Relaxed crystal structures

Ba5Si8O21 (C2/c), relaxed in PBE0:
{"group": "C2/c", "cell": {"a": 32.993, "b": 4.724, "c": 13.928, "beta": 98.06}, "sites": [["Ba", "4a", 0, 0, 0], ["Ba", "8f", 0.1118, 0.4757, 0.4436], ["Ba", "8f", 0.218, 0.0235, 0.8844], ["Si", "8f", 0.0493, 0.0775, 0.7764], ["Si", "8f", 0.0717, 0.429, 0.1601], ["Si", "8f", 0.1653, 0.4376, 0.2087], ["Si", "8f", 0.1934, 0.0604, 0.6015], ["O", "4e", 0, 0.9307, 0.25], ["O", "8f", 0.0441, 0.5071, 0.0618], ["O", "8f", 0.0641, 0.4028, 0.7589], ["O", "8f", 0.0644, 0.0105, 0.385], ["O", "8f", 0.0663, 0.0976, 0.189], ["O", "8f", 0.1198, 0.4724, 0.1456], ["O", "8f", 0.1604, -0.0275, 0.0064], ["O", "8f", 0.1674, 0.5116, 0.3198], ["O", "8f", 0.1809, 0.1122, 0.1969], ["O", "8f", 0.1957, 0.3867, 0.6467], ["O", "8f", 0.2389, -0.0071, 0.5807]]}

Ba2SiO3(CN2) (P-62m), relaxed in PBE0:
{"group": "P-62m", "cell": {"a": 7.474, "c": 10.376}, "sites": [["Ba", "6i", 0.3402, 0, 0.2549], ["Si", "3f", 0.76, 0, 0], ["O", "3f", 0.2039, 0, 0], ["O", "6i", 0.6579, 0, 0.1348], ["C", "1b", 0, 0, 0.5], ["C", "2d", "1/3", "2/3", 0.5], ["N", "2e", 0, 0, 0.3815], ["N", "4h", "1/3", "2/3", 0.3818]]}

BaSrSiO3(CN2) (R3c), relaxed in PBE0:
{"group": "R3c", "cell": {"a": 7.267, "c": 61.271}, "sites": [["Ba", "18b", 0.3389, -0.0015, 0.2946], ["Sr", "18b", 0.3436, 0.0013, 0.2096], ["Si", "18b", 0.7547, 0.0007, 0.2504], ["O", "18b", 0.2097, -0.0006, 0.25], ["O", "18b", 0.6561, 0.0005, 0.2737], ["O", "18b", 0.6475, 0.0015, 0.2279], ["C", "6a", 0, 0, 0.0034], ["C", "6a", 0, 0, 0.1713], ["C", "6a", 0, 0, 0.336], ["N", "6a", 0, 0, 0.0234], ["N", "6a", 0, 0, 0.9834], ["N", "6a", 0, 0, 0.1913], ["N", "6a", 0, 0, 0.1512], ["N", "6a", 0, 0, 0.3561], ["N", "6a", 0, 0, 0.316]]}

BaSrSiO3(CN2) (R3c), relaxed in r2SCAN:
{"group": "R3c", "cell": {"a": 7.256, "c": 61.361}, "sites": [["Ba", "18b", 0.0016, 0.34, 0], ["Sr", "18b", 0.0093, 0.3344, 0.2483], ["Si", "18b", 0.0874, 0.42, 0.1224], ["C", "6a", 0, 0, 0.0415], ["C", "6a", 0, 0, 0.2088], ["C", "6a", 0, 0, 0.3769], ["O", "18b", 0.0006, 0.2109, 0.9553], ["O", "18b", 0.0124, 0.334, 0.8123], ["O", "18b", 0.021, 0.3346, 0.7665], ["N", "6a", 0, 0, 0.0214], ["N", "6a", 0, 0, 0.0616], ["N", "6a", 0, 0, 0.1888], ["N", "6a", 0, 0, 0.2289], ["N", "6a", 0, 0, 0.3568], ["N", "6a", 0, 0, 0.397]]}

BaSiO2(CN2) (Cm), relaxed in PBE0:
{"group": "Cm", "cell": {"a": 7.616, "b": 13.196, "c": 7.994, "beta": 107.84}, "sites": [["Ba", "2a", 0.2269, 0, -0.3312], ["Ba", "4b", -0.2919, 0.1722, -0.3308], ["Si", "2a", -0.2431, 0, 0.0024], ["Si", "4b", 0.1035, 0.1158, -0.0022], ["O", "2a", 0.1874, 0, 0.0001], ["O", "4b", -0.1106, 0.0993, 0.0006], ["O", "2a", -0.407, 0, -0.179], ["O", "4b", 0.0959, 0.1671, -0.185], ["N", "2a", -0.3075, 0, 0.185], ["N", "4b", 0.2262, 0.1803, 0.1764], ["C", "2a", -0.2356, 0, 0.3454], ["C", "4b", 0.2744, 0.1714, 0.3366], ["N", "2a", -0.1741, 0, 0.5033], ["N", "4b", 0.3257, 0.1672, 0.495]]}

Ba4Ca2Si6O12(CN2)3N2 (P-1), relaxed in PBE0:
{"group": "P-1", "cell": {"a": 7.439, "b": 7.378, "c": 11.567, "alpha": 98.85, "beta": 73.67, "gamma": 120.3}, "sites": [["Ba", "2i", -0.125, 0.0005, 0.3118], ["Ba", "2i", 0.5603, 0.334, 0.2474], ["Ca", "2i", 0.1991, 0.6673, 0.3118], ["N", "2i", 0.3121, 0.6642, 0.0463], ["Si", "2i", 0.2079, 0.8317, 0.0668], ["Si", "2i", 0.139, 0.3992, 0.0655], ["Si", "2i", 0.5667, 0.7685, 0.0676], ["O", "2i", -0.0399, 0.6846, 0.0542], ["O", "2i", 0.2966, 0.299, 0.051], ["O", "2i", 0.6706, 0.0214, 0.053], ["O", "2i", 0.2169, 0.9449, 0.1949], ["O", "2i", -0.0253, 0.3506, 0.1932], ["O", "2i", 0.5613, 0.714, 0.1962], ["N", "2i", 0.4093, -0.0167, 0.4221], ["N", "2i", -0.1676, 0.6347, 0.3915], ["N", "2i", 0.1991, 0.3768, 0.3927], ["C", "1f", 0.5, 0, 0.5], ["C", "2i", -0.1866, 0.6274, 0.4996]]}

BaCaSiO3(CN2) (Cc), relaxed in r2SCAN:
{"group": "Cc", "cell": {"a": 12.243, "b": 7.023, "c": 21.834, "beta": 114.75}, "sites": [["Ca", "4a", 0.0844, 0.3273, 0.1265], ["Ba", "4a", 0.261, -0.1815, 0.1383], ["Ba", "4a", -0.0771, -0.1801, 0.1391], ["Ba", "4a", -0.1143, 0.3258, -0.1401], ["Ca", "4a", 0.0707, -0.1848, -0.1197], ["Ca", "4a", -0.2707, -0.1881, -0.1198], ["Si", "4a", -0.0104, -0.2675, 0.0012], ["Si", "4a", 0.1147, 0.1144, 0.0008], ["Si", "4a", -0.1349, 0.1155, 0.0008], ["O", "4a", -0.0152, 0.2045, -0.0064], ["O", "4a", 0.0983, -0.122, 0.0019], ["O", "4a", -0.1178, -0.1213, 0.0017], ["O", "4a", 0.0424, -0.3791, 0.0713], ["O", "4a", 0.2104, 0.1745, 0.0743], ["O", "4a", -0.1204, 0.174, 0.0745], ["O", "4a", -0.0647, -0.3655, -0.071], ["O", "4a", 0.1255, 0.1582, -0.0679], ["O", "4a", -0.2479, 0.1623, -0.0676], ["N", "4a", 0.1399, 0.0337, 0.1973], ["N", "4a", 0.4932, -0.0353, 0.1957], ["N", "4a", 0.7841, -0.0349, 0.202], ["C", "4a", 0.145, 0.0135, 0.2544], ["C", "4a", 0.5197, -0.0224, 0.2563], ["C", "4a", 0.8176, 0.0186, 0.2608], ["N", "4a", 0.1523, -0.008, 0.3119], ["N", "4a", 0.5437, -0.0075, 0.3167], ["N", "4a", 0.8527, 0.0688, 0.32]]}

BaCaSiO3(CN2) (Cc), relaxed in PBE0:
{"group": "Cc", "cell": {"a": 12.252, "b": 7.035, "c": 21.775, "beta": 113.3}, "sites": [["Ca", "4a", 0.0844, 0.3353, 0.1265], ["Ba", "4a", 0.2588, -0.1747, 0.1352], ["Ba", "4a", -0.08, -0.1733, 0.1357], ["Ba", "4a", -0.102, 0.3329, -0.1381], ["Ca", "4a", 0.0812, -0.1791, -0.1208], ["Ca", "4a", -0.261, -0.1824, -0.1209], ["Si", "4a", -0.0056, -0.2596, 0.0001], ["Si", "4a", 0.1192, 0.1209, -0.0003], ["Si", "4a", -0.13, 0.122, -0.0003], ["O", "4a", -0.0108, 0.2099, -0.0083], ["O", "4a", 0.1031, -0.1148, 0.0011], ["O", "4a", -0.1127, -0.1141, 0.0009], ["O", "4a", 0.0435, -0.3722, 0.0693], ["O", "4a", 0.2103, 0.1815, 0.0726], ["O", "4a", -0.1182, 0.181, 0.0728], ["O", "4a", -0.0565, -0.3557, -0.0717], ["O", "4a", 0.1342, 0.1643, -0.0681], ["O", "4a", -0.2399, 0.1684, -0.0678], ["N", "4a", 0.1329, 0.0361, 0.1942], ["N", "4a", 0.4859, -0.0246, 0.1942], ["N", "4a", 0.7815, -0.0241, 0.1997], ["C", "4a", 0.1511, 0.0131, 0.2533], ["C", "4a", 0.5221, -0.0193, 0.2553], ["C", "4a", 0.8232, 0.0168, 0.2594], ["N", "4a", 0.1708, -0.011, 0.3125], ["N", "4a", 0.5559, -0.012, 0.3162], ["N", "4a", 0.866, 0.0556, 0.3192]]}

Ba2SiO3(CN2) (R-3c), no spin, relaxed in PBE0:
{"group": "R-3c", "cell": {"a": 7.485, "c": 62.004}, "sites": [["Ba", "36f", 0.0013, 0.3425, 0.2926], ["Si", "18e", 0.7604, 0, 0.25], ["C", "6b", 0, 0, 0], ["C", "12c", 0, 0, 0.1675], ["O", "18e", 0.2037, 0, 0.25], ["O", "36f", 0.0003, 0.3421, 0.7725], ["N", "12c", 0, 0, 0.0198], ["N", "12c", 0, 0, 0.1476], ["N", "12c", 0, 0, 0.1872]]}

Ba4Ca2Si3O9(CN2)3 (C2/c), relaxed in PBE0:
{"group": "C2/c", "cell": {"a": 12.366, "b": 7.256, "c": 20.508, "beta": 100.73}, "sites": [["Ba", "8f", 0.0394, 0.5897, 0.3813], ["Ba", "8f", 0.2116, 0.0803, 0.3841], ["Ca", "8f", -0.1337, 0.078, 0.373], ["Si", "4e", 0, 0.006, 0.25], ["Si", "8f", 0.126, 0.3714, 0.2503], ["O", "4e", 0, 0.4581, 0.25], ["O", "8f", 0.1087, 0.1447, 0.2548], ["O", "8f", 0.0114, -0.0946, 0.3199], ["O", "8f", 0.2028, 0.4342, 0.3178], ["O", "8f", -0.1537, 0.4089, 0.3213], ["N", "8f", -0.2567, 0.2276, 0.4402], ["N", "8f", 0.0353, 0.2303, 0.4375], ["N", "8f", 0.3916, 0.2927, 0.4431], ["C", "8f", 0.0712, 0.2174, 0.4971], ["C", "4c", 0.75, 0.25, 0.5]]}

Ba3Si6O6(CN2)3N4 (P3), relaxed in PBE0:
{"group": "P3", "cell": {"a": 7.304, "c": 9.29}, "sites": [["Ba", "1a", 0, 0, 0.3416], ["Ba", "1b", "1/3", "2/3", 0.4585], ["Ba", "1c", "2/3", "1/3", 0.3606], ["Si", "3d", 0.0818, 0.454, 0.1129], ["Si", "3d", 0.2567, 0.214, -0.0364], ["N", "1b", "1/3", "2/3", 0.087], ["N", "3d", 0.039, 0.2393, 0.008], ["O", "3d", -0.0732, 0.5502, 0.0696], ["O", "3d", 0.0385, 0.3824, 0.2785], ["N", "3d", 0.3279, 0.2742, -0.2077], ["C", "3d", 0.3207, 0.2751, -0.3389], ["N", "3d", 0.3207, 0.285, -0.4683]]}

Ba3Si6O6(CN2)3N4 (P1), relaxed in PBE0:
{"group": "P1", "cell": {"a": 7.312, "b": 7.313, "c": 9.174, "alpha": 85.91, "beta": 93.56, "gamma": 120.07}, "sites": [["Ba", "1a", -0.0335, -0.0669, 0.3526], ["Ba", "1a", 0.3041, 0.593, 0.4793], ["Ba", "1a", 0.635, 0.2659, 0.373], ["Si", "1a", 0.0414, 0.4037, 0.1249], ["Si", "1a", 0.5037, 0.5762, 0.1253], ["Si", "1a", 0.3305, 0.8666, 0.1227], ["Si", "1a", 0.2085, 0.1735, -0.0275], ["Si", "1a", -0.2608, 0.001, -0.0258], ["Si", "1a", -0.0916, -0.298, -0.028], ["N", "1a", 0.2911, 0.6175, 0.096], ["N", "1a", -0.0065, 0.1943, 0.0207], ["N", "1a", -0.2835, -0.2439, 0.0215], ["N", "1a", 0.1553, -0.0829, 0.0144], ["O", "1a", -0.1157, 0.5019, 0.0792], ["O", "1a", 0.4071, 0.3287, 0.0799], ["O", "1a", 0.58, 0.0256, 0.0794], ["O", "1a", 0.006, 0.3231, 0.2935], ["O", "1a", 0.5793, 0.5919, 0.2942], ["O", "1a", 0.3075, -0.1027, 0.2907], ["N", "1a", 0.2642, 0.2531, 0.7971], ["N", "1a", -0.3268, 0.0239, 0.7986], ["N", "1a", -0.1224, -0.3518, 0.7963], ["C", "1a", 0.2808, 0.2122, 0.6727], ["C", "1a", -0.3117, -0.0116, 0.6725], ["C", "1a", -0.0874, -0.3767, 0.673], ["N", "1a", 0.2979, 0.1934, 0.5462], ["N", "1a", -0.3081, -0.0431, 0.5462], ["N", "1a", -0.0592, -0.4008, 0.5496]]}

Ba3Si6O7(CN2)2N4 (P1), relaxed in PBE0:
{"group": "P1", "cell": {"a": 7.293, "b": 7.293, "c": 25.131, "alpha": 86.86, "beta": 92.57, "gamma": 120.05}, "sites": [["Ba", "1a", -0.0377, -0.0605, 0.1285], ["Ba", "1a", 0.2982, 0.6011, 0.178], ["Ba", "1a", 0.6308, 0.2734, 0.1357], ["Si", "1a", 0.0384, 0.4062, 0.0461], ["Si", "1a", 0.502, 0.5801, 0.0461], ["Si", "1a", 0.3283, 0.8703, 0.046], ["Si", "1a", 0.2097, 0.1767, -0.0105], ["Si", "1a", -0.2644, 0.0023, -0.0105], ["Si", "1a", -0.0902, -0.2976, -0.0104], ["N", "1a", 0.2885, 0.621, 0.0321], ["N", "1a", -0.0093, 0.1979, 0.007], ["N", "1a", -0.2866, -0.2444, 0.0071], ["N", "1a", 0.1556, -0.0795, 0.0069], ["O", "1a", -0.119, 0.5043, 0.0306], ["O", "1a", 0.4052, 0.3307, 0.0305], ["O", "1a", 0.579, 0.0287, 0.0304], ["O", "1a", 0.0096, 0.3324, 0.1078], ["O", "1a", 0.5711, 0.6012, 0.1079], ["O", "1a", 0.3025, -0.1049, 0.1076], ["N", "1a", 0.2552, 0.2752, 0.2897], ["N", "1a", -0.3362, 0.046, 0.2908], ["N", "1a", -0.1316, -0.3321, 0.2902], ["C", "1a", 0.2736, 0.224, 0.2452], ["C", "1a", -0.3183, 0.0062, 0.2451], ["C", "1a", -0.0982, -0.3634, 0.2454], ["N", "1a", 0.2922, 0.1971, 0.1996], ["N", "1a", -0.3122, -0.0298, 0.1993], ["N", "1a", -0.0708, -0.3931, 0.2005], ["Ba", "1a", -0.0501, -0.0379, 0.4936], ["Ba", "1a", 0.2859, 0.6239, 0.5397], ["Ba", "1a", 0.6184, 0.2954, 0.5011], ["Si", "1a", 0.0282, 0.4301, 0.41], ["Si", "1a", 0.4908, 0.6028, 0.41], ["Si", "1a", 0.3173, 0.8937, 0.4091], ["Si", "1a", 0.1978, 0.1984, 0.354], ["Si", "1a", -0.272, 0.0262, 0.3548], ["Si", "1a", -0.1028, -0.274, 0.3541], ["N", "1a", 0.2784, 0.6439, 0.3994], ["N", "1a", -0.0178, 0.2205, 0.3715], ["N", "1a", -0.2953, -0.2185, 0.372], ["N", "1a", 0.1441, -0.0578, 0.3691], ["O", "1a", -0.1288, 0.5277, 0.3935], ["O", "1a", 0.3954, 0.3549, 0.393], ["O", "1a", 0.5678, 0.0528, 0.3933], ["O", "1a", -0.0093, 0.351, 0.4714], ["O", "1a", 0.5637, 0.6202, 0.4716], ["O", "1a", 0.2913, -0.0736, 0.4703], ["N", "1a", 0.2442, 0.2902, 0.6555], ["N", "1a", -0.3425, 0.0639, 0.6561], ["N", "1a", -0.1388, -0.3091, 0.6551], ["C", "1a", 0.261, 0.2465, 0.6102], ["C", "1a", -0.3299, 0.0236, 0.6101], ["C", "1a", -0.1058, -0.34, 0.6102], ["N", "1a", 0.2785, 0.2251, 0.564], ["N", "1a", -0.3278, -0.0118, 0.564], ["N", "1a", -0.0787, -0.3691, 0.5652], ["Ba", "1a", -0.0593, -0.0198, 0.856], ["Ba", "1a", 0.2779, 0.6401, 0.9035], ["Ba", "1a", 0.6087, 0.3104, 0.8735], ["Si", "1a", 0.0166, 0.4466, 0.7759], ["Si", "1a", 0.4815, 0.618, 0.776], ["Si", "1a", 0.3092, 0.9117, 0.7752], ["Si", "1a", 0.188, 0.2147, 0.7198], ["Si", "1a", -0.2815, 0.0426, 0.7203], ["Si", "1a", -0.1122, -0.2566, 0.7195], ["N", "1a", 0.2687, 0.6602, 0.7664], ["N", "1a", -0.0276, 0.2364, 0.7376], ["N", "1a", -0.3052, -0.2021, 0.7377], ["N", "1a", 0.1342, -0.0413, 0.7354], ["O", "1a", -0.1389, 0.5438, 0.758], ["O", "1a", 0.3856, 0.3713, 0.7585], ["O", "1a", 0.5579, 0.0692, 0.7584], ["O", "1a", -0.0242, 0.3671, 0.8372], ["O", "1a", 0.5562, 0.6347, 0.8374], ["O", "1a", 0.2854, -0.0527, 0.8364], ["O", "1a", 0.2626, 0.2449, 0.9284], ["O", "1a", -0.3287, 0.0095, 0.9284], ["O", "1a", -0.094, -0.3466, 0.9285]]}

Ba9Si12O15(CN2)6N8 (P1), relaxed in PBE0:
{"group": "P1", "cell": {"a": 7.299, "b": 7.309, "c": 20.946, "alpha": 90.21, "beta": 86.19, "gamma": 120.04}, "sites": [["Ba", "1a", -0.0936, -0.0707, 0.1556], ["Ba", "1a", 0.2242, 0.5917, 0.2144], ["Ba", "1a", 0.5725, 0.2635, 0.1643], ["Ba", "1a", -0.2428, -0.0406, 0.5998], ["Ba", "1a", 0.0797, 0.6235, 0.6438], ["Ba", "1a", 0.4238, 0.292, 0.6055], ["Ba", "1a", -0.0122, -0.0357, 0.83], ["Ba", "1a", 0.3095, 0.6274, 0.8746], ["Ba", "1a", 0.6472, 0.2958, 0.8572], ["Si", "1a", 0.0144, 0.3954, 0.0555], ["Si", "1a", 0.4776, 0.5687, 0.0554], ["Si", "1a", 0.3042, 0.8585, 0.0554], ["Si", "1a", 0.2047, 0.1651, -0.012], ["Si", "1a", -0.2677, -0.0122, -0.012], ["Si", "1a", -0.0905, -0.3077, -0.012], ["Si", "1a", -0.1322, 0.4257, 0.4925], ["Si", "1a", 0.3332, 0.5997, 0.4927], ["Si", "1a", 0.1583, 0.8917, 0.4916], ["Si", "1a", 0.0596, 0.1943, 0.4252], ["Si", "1a", -0.4101, 0.022, 0.4263], ["Si", "1a", -0.2403, -0.277, 0.4254], ["O", "1a", -0.1367, 0.4926, 0.0361], ["O", "1a", 0.3878, 0.3203, 0.0359], ["O", "1a", 0.5602, 0.0166, 0.0361], ["O", "1a", -0.0383, 0.3229, 0.1295], ["O", "1a", 0.5233, 0.5898, 0.1295], ["O", "1a", 0.2557, -0.1151, 0.1294], ["O", "1a", -0.2804, 0.5246, 0.4719], ["O", "1a", 0.2428, 0.3527, 0.4715], ["O", "1a", 0.4143, 0.0484, 0.472], ["O", "1a", -0.1966, 0.3443, 0.566], ["O", "1a", 0.386, 0.6169, 0.5663], ["O", "1a", 0.1095, -0.071, 0.5648], ["O", "1a", 0.277, 0.2311, 0.9141], ["O", "1a", -0.3073, -0.0066, 0.9142], ["O", "1a", -0.0691, -0.355, 0.9143], ["N", "1a", 0.2696, 0.6096, 0.0386], ["N", "1a", -0.0205, 0.1851, 0.009], ["N", "1a", -0.2952, -0.2569, 0.0088], ["N", "1a", 0.147, -0.0896, 0.0087], ["N", "1a", 0.1229, 0.6406, 0.4818], ["N", "1a", -0.1621, 0.2175, 0.4456], ["N", "1a", -0.4403, -0.2223, 0.4464], ["N", "1a", 0.0012, -0.0612, 0.4429], ["N", "1a", 0.1413, 0.2698, 0.3478], ["N", "1a", -0.4497, 0.0408, 0.3491], ["N", "1a", -0.2445, -0.3343, 0.3481], ["N", "1a", 0.2095, 0.1884, 0.2396], ["N", "1a", -0.3953, -0.0399, 0.2393], ["N", "1a", -0.1525, -0.4021, 0.2408], ["N", "1a", 0.0638, 0.2312, 0.6853], ["N", "1a", -0.5499, -0.0163, 0.6798], ["N", "1a", -0.2937, -0.3726, 0.6809], ["N", "1a", 0.0173, 0.3552, 0.7908], ["N", "1a", -0.6518, -0.0531, 0.795], ["N", "1a", -0.3834, -0.3842, 0.7963], ["C", "1a", 0.1749, 0.2168, 0.2945], ["C", "1a", -0.4168, -0.0017, 0.2944], ["C", "1a", -0.1958, -0.3694, 0.2947], ["C", "1a", 0.0414, 0.2944, 0.7377], ["C", "1a", -0.5978, -0.0336, 0.7373], ["C", "1a", -0.3422, -0.3797, 0.7382]]}

Ba7Sr2Si12O15(CN2)6N8 (P1), relaxed in PBE0:
{"group": "P1", "cell": {"a": 7.249, "b": 7.255, "c": 20.897, "alpha": 90.07, "beta": 85.41, "gamma": 120.08}, "sites": [["Ba", "1a", -0.0936, -0.0707, 0.1556], ["Ba", "1a", 0.2206, 0.5895, 0.2143], ["Ba", "1a", 0.5722, 0.2633, 0.1633], ["Ba", "1a", -0.2631, -0.052, 0.6024], ["Ba", "1a", 0.0586, 0.6127, 0.6443], ["Sr", "1a", 0.403, 0.2807, 0.6115], ["Ba", "1a", 0.0052, -0.0266, 0.8284], ["Ba", "1a", 0.3249, 0.6365, 0.8737], ["Sr", "1a", 0.6628, 0.3057, 0.8584], ["Si", "1a", 0.0199, 0.3979, 0.054], ["Si", "1a", 0.4845, 0.5731, 0.0538], ["Si", "1a", 0.3095, 0.8626, 0.0537], ["Si", "1a", 0.2184, 0.1723, -0.0144], ["Si", "1a", -0.2584, -0.0033, -0.0146], ["Si", "1a", -0.0834, -0.3059, -0.0144], ["Si", "1a", -0.1516, 0.4165, 0.4966], ["Si", "1a", 0.3205, 0.5896, 0.4967], ["Si", "1a", 0.1468, 0.8902, 0.4956], ["Si", "1a", 0.0501, 0.1898, 0.4267], ["Si", "1a", -0.4197, 0.0188, 0.428], ["Si", "1a", -0.2514, -0.2821, 0.4272], ["O", "1a", -0.1327, 0.4959, 0.0359], ["O", "1a", 0.395, 0.3225, 0.0355], ["O", "1a", 0.5685, 0.0233, 0.0352], ["O", "1a", -0.0358, 0.3213, 0.1283], ["O", "1a", 0.5277, 0.5946, 0.128], ["O", "1a", 0.2543, -0.1149, 0.1278], ["O", "1a", -0.2957, 0.5163, 0.4732], ["O", "1a", 0.2332, 0.3469, 0.4722], ["O", "1a", 0.4026, 0.0458, 0.4732], ["O", "1a", -0.2327, 0.3281, 0.5697], ["O", "1a", 0.3717, 0.5936, 0.5701], ["O", "1a", 0.103, -0.0619, 0.5686], ["O", "1a", 0.3035, 0.2454, 0.9121], ["O", "1a", -0.2962, 0.0106, 0.9118], ["O", "1a", -0.0629, -0.3604, 0.9122], ["N", "1a", 0.2765, 0.6138, 0.0368], ["N", "1a", -0.0095, 0.1923, 0.0059], ["N", "1a", -0.2881, -0.2516, 0.0053], ["N", "1a", 0.1558, -0.0862, 0.0053], ["N", "1a", 0.1078, 0.6337, 0.4902], ["N", "1a", -0.172, 0.2142, 0.4482], ["N", "1a", -0.453, -0.2273, 0.4493], ["N", "1a", -0.0099, -0.0676, 0.4456], ["N", "1a", 0.1318, 0.2639, 0.3485], ["N", "1a", -0.4512, 0.0402, 0.3502], ["N", "1a", -0.2504, -0.3325, 0.3492], ["N", "1a", 0.2061, 0.1852, 0.24], ["N", "1a", -0.4008, -0.0421, 0.2398], ["N", "1a", -0.1597, -0.4065, 0.2418], ["N", "1a", 0.0551, 0.2169, 0.6889], ["N", "1a", -0.5797, -0.0195, 0.6802], ["N", "1a", -0.3314, -0.4019, 0.6802], ["N", "1a", 0.0161, 0.3706, 0.7902], ["N", "1a", -0.6118, -0.0203, 0.7978], ["N", "1a", -0.3606, -0.3901, 0.7976], ["C", "1a", 0.1685, 0.212, 0.2951], ["C", "1a", -0.4209, -0.0034, 0.2952], ["C", "1a", -0.2028, -0.3713, 0.2958], ["C", "1a", 0.0362, 0.2954, 0.7391], ["C", "1a", -0.5926, -0.019, 0.7388], ["C", "1a", -0.3493, -0.3972, 0.7387]]}

Ba7Ca2Si12O15(CN2)6N8 (P1), relaxed in PBE0:
{"group": "P1", "cell": {"a": 7.205, "b": 7.206, "c": 20.82, "alpha": 90.25, "beta": 84.55, "gamma": 120.14}, "sites": [["Ba", "1a", -0.0936, -0.0707, 0.1556], ["Ba", "1a", 0.2173, 0.5882, 0.2138], ["Ba", "1a", 0.572, 0.2633, 0.1621], ["Ba", "1a", -0.2902, -0.0658, 0.6054], ["Ba", "1a", 0.0304, 0.6001, 0.6471], ["Ca", "1a", 0.3744, 0.2666, 0.618], ["Ba", "1a", 0.021, -0.024, 0.8259], ["Ba", "1a", 0.3392, 0.6409, 0.873], ["Ca", "1a", 0.6778, 0.311, 0.8574], ["Si", "1a", 0.0252, 0.3985, 0.052], ["Si", "1a", 0.4912, 0.5756, 0.0518], ["Si", "1a", 0.3147, 0.8649, 0.0515], ["Si", "1a", 0.2319, 0.1765, -0.0173], ["Si", "1a", -0.2494, 0.0026, -0.0176], ["Si", "1a", -0.077, -0.3068, -0.0173], ["Si", "1a", -0.1783, 0.4027, 0.5011], ["Si", "1a", 0.2991, 0.5744, 0.5012], ["Si", "1a", 0.1272, 0.8822, 0.5001], ["Si", "1a", 0.0323, 0.1786, 0.4291], ["Si", "1a", -0.4373, 0.0087, 0.4305], ["Si", "1a", -0.2704, -0.2934, 0.4294], ["O", "1a", -0.1286, 0.4971, 0.0349], ["O", "1a", 0.4014, 0.3225, 0.0348], ["O", "1a", 0.5766, 0.0276, 0.0339], ["O", "1a", -0.0335, 0.3194, 0.1266], ["O", "1a", 0.5319, 0.5987, 0.1263], ["O", "1a", 0.2532, -0.1147, 0.126], ["O", "1a", -0.3182, 0.5021, 0.4747], ["O", "1a", 0.2157, 0.3357, 0.4737], ["O", "1a", 0.3825, 0.0368, 0.4748], ["O", "1a", -0.2739, 0.3107, 0.5741], ["O", "1a", 0.3482, 0.5684, 0.5746], ["O", "1a", 0.0882, -0.0602, 0.573], ["O", "1a", 0.33, 0.2556, 0.9095], ["O", "1a", -0.2865, 0.0222, 0.9089], ["O", "1a", -0.0579, -0.3691, 0.9096], ["N", "1a", 0.2832, 0.6159, 0.0345], ["N", "1a", 0.0015, 0.197, 0.0021], ["N", "1a", -0.2811, -0.2487, 0.0015], ["N", "1a", 0.1645, -0.0855, 0.0014], ["N", "1a", 0.0844, 0.6211, 0.4979], ["N", "1a", -0.1902, 0.2039, 0.4517], ["N", "1a", -0.4737, -0.2387, 0.4528], ["N", "1a", -0.0293, -0.0801, 0.449], ["N", "1a", 0.1134, 0.2504, 0.3501], ["N", "1a", -0.4606, 0.032, 0.3519], ["N", "1a", -0.265, -0.3375, 0.3506], ["N", "1a", 0.2032, 0.1856, 0.2404], ["N", "1a", -0.4057, -0.0424, 0.2402], ["N", "1a", -0.1658, -0.4091, 0.2428], ["N", "1a", 0.0372, 0.2019, 0.6912], ["N", "1a", -0.6151, -0.0226, 0.6831], ["N", "1a", -0.3771, -0.4313, 0.6816], ["N", "1a", 0.018, 0.378, 0.7907], ["N", "1a", -0.5749, 0.0028, 0.7989], ["N", "1a", -0.3398, -0.3995, 0.7975], ["C", "1a", 0.1584, 0.206, 0.2961], ["C", "1a", -0.4281, -0.0074, 0.2962], ["C", "1a", -0.2131, -0.3753, 0.297], ["C", "1a", 0.0279, 0.2917, 0.7404], ["C", "1a", -0.5902, -0.0087, 0.7406], ["C", "1a", -0.3625, -0.4169, 0.7395]]}
